Relaxed structures from a DFT study of the reaction GeH2(g) → GeH2* (addition to dangling bonds; the Ge atom bridges the two sites) at neighbouring atoms of two dimers in one row (bare Ge and bare Ge) on clean Ge(001)-2×1

They can include metastable forms and reference structures, such as a clean host or a free molecule. Learned potentials proposed many of the starting structures, and made any amorphous part.

A slab (Ge113H36), relaxed in r2SCAN+rVV10 with the first 64 atoms held:
149
Lattice="16.001 0 0 0 16.001 0 0 0 27.5" pbc="T T F"
H 2 0.829 6
H 6 0.829 6
H 10.001 0.829 6
H 14.001 0.829 6
H 2 3.171 6
H 6 3.171 6
H 10.001 3.171 6
H 14.001 3.171 6
H 2 4.829 6
H 6 4.829 6
H 10.001 4.829 6
H 14.001 4.829 6
H 2 7.171 6
H 6 7.171 6
H 10.001 7.171 6
H 14.001 7.171 6
H 2 8.83 6
H 6 8.83 6
H 10.001 8.83 6
H 14.001 8.83 6
H 2 11.172 6
H 6 11.172 6
H 10.001 11.172 6
H 14.001 11.172 6
H 2 12.83 6
H 6 12.83 6
H 10.001 12.83 6
H 14.001 12.83 6
H 2 15.172 6
H 6 15.172 6
H 10.001 15.172 6
H 14.001 15.172 6
Ge 2 2 7
Ge 6 2 7
Ge 10.001 2 7
Ge 14.001 2 7
Ge 2 6 7
Ge 6 6 7
Ge 10.001 6 7
Ge 14.001 6 7
Ge 2 10.001 7
Ge 6 10.001 7
Ge 10.001 10.001 7
Ge 14.001 10.001 7
Ge 2 14.001 7
Ge 6 14.001 7
Ge 10.001 14.001 7
Ge 14.001 14.001 7
Ge 0 2 8.414
Ge 4 2 8.414
Ge 8.001 2 8.414
Ge 12.001 2 8.414
Ge 0 6 8.414
Ge 4 6 8.414
Ge 8.001 6 8.414
Ge 12.001 6 8.414
Ge 0 10.001 8.414
Ge 4 10.001 8.414
Ge 8.001 10.001 8.414
Ge 12.001 10.001 8.414
Ge 0 14.001 8.414
Ge 4 14.001 8.414
Ge 8.001 14.001 8.414
Ge 12.001 14.001 8.414
Ge 7.983 0.001 9.83
Ge 15.972 -0.001 9.832
Ge 4.022 4.003 9.837
Ge 7.942 4.003 9.834
Ge 11.994 4.006 9.839
Ge 15.933 4.001 9.825
Ge 4.055 7.991 9.813
Ge 7.984 7.994 9.813
Ge 12.075 7.985 9.803
Ge 15.993 7.999 9.824
Ge 4.009 12.008 9.817
Ge 7.953 12.005 9.815
Ge 12.041 12.018 9.803
Ge 15.947 12.004 9.821
Ge 4.061 15.998 9.831
Ge 12.035 15.994 9.844
Ge 2.023 0.001 11.144
Ge 1.965 3.999 11.144
Ge 2.035 8 11.148
Ge 10.044 7.961 11.099
Ge 1.972 12.001 11.147
Ge 10.004 12.045 11.101
Ge 9.954 4.026 11.192
Ge 9.999 15.982 11.192
Ge 13.962 3.998 11.332
Ge 6.017 7.973 11.305
Ge 14.031 7.998 11.317
Ge 5.973 12.015 11.299
Ge 13.985 12.015 11.324
Ge 6.034 15.998 11.345
Ge 14.009 15.991 11.347
Ge 5.984 4.012 11.357
Ge 10.121 10.003 12.347
Ge 1.993 2 12.537
Ge 1.99 5.998 12.534
Ge 2.025 10.001 12.54
Ge 1.988 14.003 12.535
Ge 9.989 2.005 12.558
Ge 9.93 6.036 12.587
Ge 9.977 13.975 12.591
Ge 5.984 9.998 12.699
Ge 5.997 2 12.807
Ge 13.991 2 12.8
Ge 6.02 6.014 12.839
Ge 14 6.004 12.787
Ge 14.04 10.002 12.76
Ge 5.992 13.985 12.808
Ge 13.965 13.995 12.824
Ge 8.188 9.984 13.74
Ge 11.917 10.01 14.003
Ge 3.904 1.871 14.135
Ge 0.08 2.123 14.133
Ge 0.081 5.868 14.137
Ge 11.894 6.048 14.108
Ge 3.905 6.131 14.127
Ge 3.95 9.87 14.131
Ge 0.105 10.124 14.125
Ge 0.074 13.861 14.133
Ge 3.899 14.129 14.128
Ge 11.906 1.861 14.154
Ge 8.081 2.137 14.159
Ge 8.049 13.886 14.226
Ge 11.852 14.07 14.157
Ge 8.09 5.976 14.254
Ge 3.005 4.003 14.92
Ge 0.995 7.996 14.92
Ge 3.025 11.992 14.915
Ge 0.977 15.991 14.917
Ge 9.025 0.019 14.981
Ge 10.955 3.965 14.959
Ge 11.199 8.076 15.313
Ge 8.701 8.2 15.333
Ge 8.777 11.734 15.344
Ge 11.269 11.971 15.301
Ge 0.613 3.993 15.747
Ge 3.391 7.999 15.743
Ge 0.633 11.991 15.743
Ge 3.368 15.998 15.746
Ge 8.586 4.015 15.784
Ge 11.41 15.976 15.751
H 11.778 8.103 16.74
H 11.791 11.877 16.746
Ge 8.055 9.98 16.998
H 6.521 10.004 17.102
H 8.63 9.977 18.424

A slab (Ge113H34), relaxed in r2SCAN+rVV10 with the first 64 atoms held:
147
Lattice="16.001 0 0 0 16.001 0 0 0 27.5" pbc="T T F"
H 2 0.829 6
H 6 0.829 6
H 10.001 0.829 6
H 14.001 0.829 6
H 2 3.171 6
H 6 3.171 6
H 10.001 3.171 6
H 14.001 3.171 6
H 2 4.829 6
H 6 4.829 6
H 10.001 4.829 6
H 14.001 4.829 6
H 2 7.171 6
H 6 7.171 6
H 10.001 7.171 6
H 14.001 7.171 6
H 2 8.83 6
H 6 8.83 6
H 10.001 8.83 6
H 14.001 8.83 6
H 2 11.172 6
H 6 11.172 6
H 10.001 11.172 6
H 14.001 11.172 6
H 2 12.83 6
H 6 12.83 6
H 10.001 12.83 6
H 14.001 12.83 6
H 2 15.172 6
H 6 15.172 6
H 10.001 15.172 6
H 14.001 15.172 6
Ge 2 2 7
Ge 6 2 7
Ge 10.001 2 7
Ge 14.001 2 7
Ge 2 6 7
Ge 6 6 7
Ge 10.001 6 7
Ge 14.001 6 7
Ge 2 10.001 7
Ge 6 10.001 7
Ge 10.001 10.001 7
Ge 14.001 10.001 7
Ge 2 14.001 7
Ge 6 14.001 7
Ge 10.001 14.001 7
Ge 14.001 14.001 7
Ge 0 2 8.414
Ge 4 2 8.414
Ge 8.001 2 8.414
Ge 12.001 2 8.414
Ge 0 6 8.414
Ge 4 6 8.414
Ge 8.001 6 8.414
Ge 12.001 6 8.414
Ge 0 10.001 8.414
Ge 4 10.001 8.414
Ge 8.001 10.001 8.414
Ge 12.001 10.001 8.414
Ge 0 14.001 8.414
Ge 4 14.001 8.414
Ge 8.001 14.001 8.414
Ge 12.001 14.001 8.414
Ge 4.059 -0.001 9.828
Ge 15.977 0.001 9.826
Ge 4.018 4.005 9.837
Ge 7.94 4.003 9.838
Ge 11.988 4.005 9.845
Ge 15.927 4.002 9.827
Ge 4.056 7.991 9.812
Ge 7.992 7.996 9.821
Ge 12.083 7.986 9.806
Ge 15.994 7.999 9.822
Ge 4.009 12.007 9.815
Ge 7.947 12.004 9.816
Ge 12.047 12.019 9.8
Ge 15.947 12.004 9.821
Ge 7.981 15.995 9.833
Ge 12.042 15.992 9.841
Ge 2.023 0.005 11.143
Ge 1.96 4.002 11.144
Ge 10.058 7.937 11.11
Ge 2.037 8 11.144
Ge 1.973 12 11.147
Ge 10.008 12.026 11.091
Ge 9.947 4.028 11.204
Ge 10.008 15.98 11.189
Ge 6.028 0.006 11.342
Ge 14.017 0.007 11.338
Ge 13.956 4.01 11.336
Ge 6.015 7.968 11.304
Ge 14.041 7.992 11.319
Ge 5.968 12.012 11.304
Ge 13.983 12.008 11.324
Ge 5.979 4.022 11.357
Ge 10.104 9.995 12.355
Ge 1.99 2.002 12.537
Ge 1.988 6.002 12.536
Ge 2.019 10.001 12.538
Ge 1.985 14.005 12.528
Ge 9.986 1.991 12.558
Ge 9.931 6.029 12.63
Ge 9.946 13.946 12.589
Ge 5.967 9.989 12.699
Ge 5.989 2.01 12.803
Ge 13.984 2.009 12.798
Ge 13.969 6.009 12.804
Ge 14.022 9.999 12.762
Ge 5.969 13.994 12.797
Ge 13.995 14.005 12.797
Ge 6.026 6.02 12.85
Ge 8.164 9.966 13.747
Ge 3.899 1.878 14.134
Ge 11.895 1.91 14.145
Ge 0.073 2.133 14.131
Ge 0.069 5.873 14.127
Ge 3.904 6.137 14.127
Ge 11.923 9.826 14.05
Ge 3.94 9.866 14.134
Ge 0.095 10.123 14.116
Ge 0.082 13.87 14.132
Ge 3.887 14.134 14.129
Ge 11.899 14.155 14.148
Ge 8.068 2.176 14.153
Ge 11.892 6.187 14.167
Ge 8.018 13.921 14.212
Ge 8.084 6.029 14.285
Ge 0.975 0.005 14.918
Ge 3.002 4.011 14.918
Ge 10.992 4.055 14.921
Ge 0.985 7.995 14.915
Ge 3.019 11.991 14.91
Ge 11.14 11.964 14.886
Ge 8.985 0.059 14.973
Ge 8.844 8.225 15.333
Ge 8.691 11.766 15.332
Ge 3.366 0.004 15.747
Ge 0.611 4.005 15.742
Ge 3.378 7.999 15.747
Ge 0.626 11.989 15.736
Ge 11.38 0.03 15.758
Ge 8.627 4.044 15.767
Ge 11.381 8.078 15.774
Ge 8.034 9.958 16.977
H 6.497 10.067 17.009
H 8.54 10.072 18.427
